Relaxed crystal structures

LiGaSn2 (I41/amd), relaxed in r2SCAN:
{"group": "I4_1/amd", "origin": 1, "cell": {"a": 4.552, "c": 19.474}, "sites": [["Ga", "4a", 0, 0, 0], ["Li", "4b", 0, 0, 0.5], ["Sn", "8e", 0, 0, 0.3305]]}

NaGaSn2 (C2221), relaxed in r2SCAN:
{"group": "C222_1", "cell": {"a": 6.295, "b": 11.059, "c": 6.181}, "sites": [["Na", "4a", 0.8368, 0, 0], ["Ga", "4b", 0, 0.239, 0.25], ["Sn", "8c", 0.3434, 0.1259, 0.0732]]}

LiGaSn2 (C2221), no spin, relaxed in r2SCAN:
{"group": "C222_1", "cell": {"a": 6.189, "b": 11.071, "c": 6.007}, "sites": [["Li", "4a", 0.8382, 0, 0], ["Ga", "4b", 0, 0.2373, 0.25], ["Sn", "8c", 0.3404, 0.1232, 0.0732]]}
